Relaxed structures: CoSi on InAlP2(001)

The contact is strained to fit the semiconductor's face, in one or more orientations, and the learned potential PET-MAD chose the terminations. DFT then relaxed each cell, with the semiconductor's middle held.

A periodic cell with two interfaces (Al20Co49In20P44Si45), relaxed in r2SCAN:
178
Lattice="4.0118 8.0236 0 -8.0236 4.0118 0 -0.8488 -3.6229 36.6158" pbc="T T T"
P -6.018 4.012 0
P -2.006 4.012 0
P 2.006 4.012 0
P -2.006 8.024 0
P 2.006 8.024 0
In -2.006 2.006 1.552
In -6.018 6.018 1.552
In -2.006 6.018 1.552
In 2.006 6.018 1.552
In -2.006 10.03 1.552
P -4.012 2.006 3.104
P 0 2.006 3.104
P -4.012 6.018 3.104
P 0 6.018 3.104
P -4.012 10.03 3.104
Al 0 0 4.398
Al -4.012 4.012 4.398
Al 0 4.012 4.398
Al -4.012 8.024 4.398
Al 0 8.024 4.398
P -6.031 4.024 5.701
P -2.007 3.985 5.667
P 2.027 3.967 5.715
P 2.003 7.984 5.693
P -2.011 8.085 5.711
In -2.069 1.978 7.212
In -1.992 6.017 7.156
In -6.02 5.984 7.321
In 2.138 5.973 7.252
In -2.092 10.095 7.31
P 0.058 5.885 8.646
P -0.104 1.861 8.796
P -4.061 2.107 8.8
P -3.918 6.045 8.783
P -4.024 10.154 9.025
Al -0.055 7.943 9.761
Al -0.204 3.905 9.964
Al -3.898 4.094 10.21
Al -3.967 8.074 10.169
Al -0.188 0.121 10.51
P 1.909 3.337 10.96
P -1.879 7.585 11.115
P -2.479 0.339 11.424
P -5.732 5.117 11.476
P -1.941 4.119 11.627
Co -3.129 2.15 12.678
Co -1.378 6.025 12.66
Si 3.045 6.612 12.725
Co -7.247 4.285 12.779
Co -5.262 8.328 12.782
Si -1.041 8.816 12.756
Si 0.917 2.727 12.938
Si -5.236 3.191 13.447
Si -1.232 1.191 13.527
Si 0.697 5.269 13.479
Si -3.328 7.153 13.465
Co 0.958 7.677 13.53
Co -1.033 3.637 13.587
Co -5.144 5.718 13.606
Co -3.046 9.699 13.68
Si -1.784 5.42 14.838
Co -1.496 7.808 14.79
Si -3.648 1.436 14.888
Co 0.485 1.796 14.947
Si -7.702 3.451 14.912
Co -3.51 3.741 14.887
Co 2.509 5.825 14.869
Si -5.693 7.488 14.93
Si -1.455 2.823 15.702
Si -5.428 4.785 15.691
Si 0.552 6.811 15.669
Si -3.427 8.804 15.7
Co -1.674 0.34 15.76
Co -5.631 2.324 15.769
Co 0.34 4.373 15.76
Co -3.684 6.363 15.751
Co -3.251 2.186 17.015
Co -7.247 4.203 17.023
Si -3.077 4.548 17.043
Co -1.261 6.211 16.97
Co -5.25 8.224 17.025
Si -1.061 8.547 17.044
Si 0.953 2.563 17.077
Si 2.961 6.564 17.059
Co -3.108 -0.385 17.898
Si -1.32 1.176 17.857
Co -7.101 1.618 17.909
Si -5.332 3.177 17.876
Co -1.093 3.641 17.902
Si 0.678 5.198 17.852
Co -5.104 5.629 17.925
Si -3.328 7.183 17.86
Si -3.713 1.429 19.204
Co 0.486 1.783 19.17
Si -7.699 3.433 19.212
Co -3.517 3.79 19.167
Si -1.702 5.442 19.204
Co 2.499 5.79 19.159
Si -5.704 7.449 19.211
Co -1.518 7.786 19.158
Co -1.665 0.339 20.034
Si -1.432 2.817 20.01
Si -5.438 4.797 20.038
Si 0.57 6.802 19.996
Si -3.44 8.822 20.015
Co -5.676 2.367 20.101
Co 0.338 4.359 20.061
Co -3.672 6.361 20.074
Co -3.232 2.201 21.287
Co -7.254 4.218 21.319
Co -1.218 6.202 21.319
Co -5.235 8.191 21.323
Si -1.049 -1.462 21.357
Si -5.078 0.544 21.359
Si 0.983 2.555 21.374
Si -3.074 4.557 21.393
Si -1.328 1.171 22.1
Co -3.097 -0.412 22.168
Co -7.148 1.625 22.206
Co -1.061 3.666 22.233
Si 0.728 5.153 22.17
Co -5.108 5.585 22.242
Si -3.337 7.155 22.179
Si -5.383 3.22 22.292
Co 0.366 1.839 23.418
Co 2.532 5.752 23.435
Si -3.693 1.423 23.491
Co -3.427 3.683 23.49
Co -1.471 7.715 23.473
Si -1.593 5.435 23.638
Si 0.33 -0.509 23.657
Si -5.716 7.307 23.68
Si 0.592 6.721 24.244
Si -3.594 8.679 24.241
Co -1.759 0.462 24.259
Co -5.775 2.106 24.314
P -1.395 2.829 24.296
Co -3.612 6.31 24.326
Co 0.346 4.36 24.445
Co -5.823 4.688 24.636
P -3.897 4.411 25.46
P -5.224 0.455 25.58
P -3.039 0.282 26.031
In 1.193 2.4 26.392
In -6.679 2.956 26.589
In 1.076 5.628 26.795
In -2.829 6.646 26.806
In -2.904 2.689 27.198
P -0.769 -1.665 28.093
P -0.682 2.398 28.283
P -4.925 6.485 28.284
P -0.854 6.29 28.389
P -5.009 2.449 28.51
Al -0.877 0.33 29.502
Al -4.853 0.34 29.642
Al -4.802 8.456 29.573
Al -0.816 4.341 29.697
Al -4.899 4.497 29.676
P -6.856 0.377 30.932
P -2.831 0.382 30.892
P -6.933 4.408 30.913
P -2.861 4.396 30.937
P 1.219 4.417 30.927
In -2.855 -1.617 32.476
In -6.867 2.395 32.476
In -2.855 2.395 32.476
In 1.157 2.395 32.476
In -2.855 6.407 32.476
P -0.849 -1.617 34.028
P -4.861 2.395 34.028
P -0.849 2.395 34.028
P -4.861 6.407 34.028
P -0.849 6.407 34.028
Al -4.861 0.389 35.322
Al -0.849 0.389 35.322
Al -4.861 4.401 35.322
Al -0.849 4.401 35.322
Al -4.861 8.412 35.322

A periodic cell with two interfaces (Al20Co48In20P45Si47), relaxed in r2SCAN:
180
Lattice="4.0118 8.0236 0 -8.0236 4.0118 0 -3.6191 -0.5415 37.3121" pbc="T T T"
P -6.018 4.012 0
P -2.006 4.012 0
P 2.006 4.012 0
P -2.006 8.024 0
P 2.006 8.024 0
In -2.006 2.006 1.552
In -6.018 6.018 1.552
In -2.006 6.018 1.552
In 2.006 6.018 1.552
In -2.006 10.03 1.552
P -4.012 2.006 3.104
P 0 2.006 3.104
P -4.012 6.018 3.104
P 0 6.018 3.104
P -4.012 10.03 3.104
Al -8.024 4.012 4.398
Al -4.012 4.012 4.398
Al 0 4.012 4.398
Al -4.012 8.024 4.398
Al 0 8.024 4.398
P -2.01 3.983 5.711
P -6.008 4.065 5.717
P -6.038 7.98 5.671
P -1.99 7.99 5.657
P 2.007 8.041 5.718
In -2.077 6.01 7.238
In 1.925 5.972 7.197
In -1.851 10.011 7.154
In -1.924 2.006 7.331
In -6.081 6.064 7.341
P -3.949 9.923 8.502
P -0.085 5.924 8.781
P -3.952 1.982 8.856
P -4.044 6.093 8.858
P 0.006 2.059 9.041
Al -7.984 3.799 9.859
Al -4.088 4.061 10.104
Al 0.061 7.907 10.068
Al -3.907 8.155 10.093
Al -0.146 4.146 10.455
P 2.147 7.378 11.131
P -6.057 3.47 11.159
P -5.95 9.049 11.157
P -1.89 8.09 11.485
P -2.318 4.413 11.608
Co -3.062 6.354 12.829
Si -2.877 2.114 12.919
Co -5.258 2.169 12.858
Co 0.762 4.442 12.916
Co -1.325 0.306 13.041
Si -7.052 4.275 12.95
Si -4.845 8.154 13.021
Si -0.761 6.194 13.078
Si -0.294 2.38 13.568
Si -4.344 4.412 13.694
Co -1.802 4.138 13.787
Co -5.846 6.192 13.829
Si 1.691 6.444 13.803
Si -2.366 8.435 13.796
Co -3.86 10.203 13.935
Co 0.141 8.196 13.951
Co -3.728 2.623 15.06
Si -6.046 2.799 15.075
Co -7.744 4.616 15.108
Si -0.037 4.775 15.134
Co -1.706 6.632 15.124
Si -4.03 6.764 15.102
Co -5.714 8.616 15.108
Si -2.066 0.809 15.156
Si -2.694 4.535 15.903
Si -6.712 6.541 15.91
Co -1.129 2.76 15.971
Co -5.145 4.755 15.975
Co 0.86 6.75 16.035
Si -0.707 8.548 15.979
Co -3.174 8.748 16.029
Si -4.704 10.551 15.98
Co -5.311 2.345 17.235
Co -3.291 6.343 17.247
Si -2.952 2.164 17.276
Si -6.96 4.156 17.289
Co -9.324 4.35 17.258
Si -0.947 6.165 17.305
Si -4.962 8.157 17.307
Co -7.304 8.35 17.252
Co -1.868 4.189 18.13
Si -4.324 4.424 18.082
Co -5.881 6.19 18.139
Si -8.331 6.425 18.086
Si -2.321 8.44 18.122
Si -6.324 10.437 18.121
Co 0.137 8.212 18.159
Co -3.874 10.211 18.17
Si -2.064 0.785 19.444
Co -3.727 2.618 19.389
Si -6.075 2.786 19.448
Co -7.732 4.613 19.407
Co -1.713 6.623 19.406
Co -5.72 8.618 19.419
Si -0.051 4.789 19.455
Si -4.069 6.812 19.453
Si -2.697 4.544 20.222
Co -1.13 2.757 20.276
Co -5.16 4.766 20.284
Si -6.705 6.536 20.256
Co 0.887 6.765 20.315
Si -0.693 8.544 20.261
Co -3.134 8.779 20.345
Si -4.704 10.543 20.274
Si -2.951 2.143 21.588
Co -5.313 2.327 21.569
Si -6.964 4.136 21.612
Co -9.333 4.334 21.55
Si -0.922 6.182 21.601
Co -3.305 6.334 21.554
Co -7.281 8.345 21.567
Si -4.945 8.175 21.651
Co -1.862 4.207 22.371
Si -4.346 4.41 22.352
Si -8.34 6.418 22.375
Co 0.11 8.223 22.418
Co -5.874 6.189 22.485
Si -2.271 8.471 22.506
Co -3.897 10.185 22.471
Si -6.358 10.484 22.479
Co -3.768 2.692 23.685
Co -7.754 4.585 23.667
Co -1.773 6.578 23.704
Si -2.125 0.829 23.815
Si -0.051 4.802 23.809
Si -4.075 6.722 23.839
Co -5.762 8.675 23.787
Si -6.097 2.703 23.857
Si -2.74 4.636 24.391
Co -1.125 2.856 24.482
Co -5.149 4.751 24.576
Si -6.831 6.575 24.555
Co 0.623 6.917 24.58
Si -4.523 10.595 24.635
Co -3.135 8.689 24.737
P -1.266 7.411 25.609
P -4.261 3.217 25.845
P -5.026 7.971 25.82
P -5.957 11.321 26.172
P -2.068 3.546 26.372
In -5.497 5.562 27.075
In -5.747 1.467 27.174
In -9.648 5.351 27.619
In -1.634 5.762 27.58
In -5.679 9.452 27.805
P -7.475 5.473 28.866
P -3.761 1.397 28.989
P -3.726 5.543 28.984
P -3.512 9.512 29.05
P -7.731 9.459 29.181
Al -3.651 3.458 30.244
Al -7.565 3.517 30.287
Al -7.655 7.4 30.326
Al -3.635 7.495 30.335
Al 0.385 7.504 30.384
P -1.652 3.444 31.587
P -9.59 3.485 31.596
P -5.603 3.482 31.62
P -5.646 7.489 31.62
P -1.635 7.474 31.643
In -5.625 1.464 33.172
In -9.637 5.476 33.172
In -5.625 5.476 33.172
In -1.613 5.476 33.172
In -5.625 9.488 33.172
P -3.619 1.464 34.724
P -7.631 5.476 34.724
P -3.619 5.476 34.724
P -7.631 9.488 34.724
P -3.619 9.488 34.724
Al -7.631 3.47 36.018
Al -3.619 3.47 36.018
Al -7.631 7.482 36.018
Al -3.619 7.482 36.018
Al 0.393 7.482 36.018
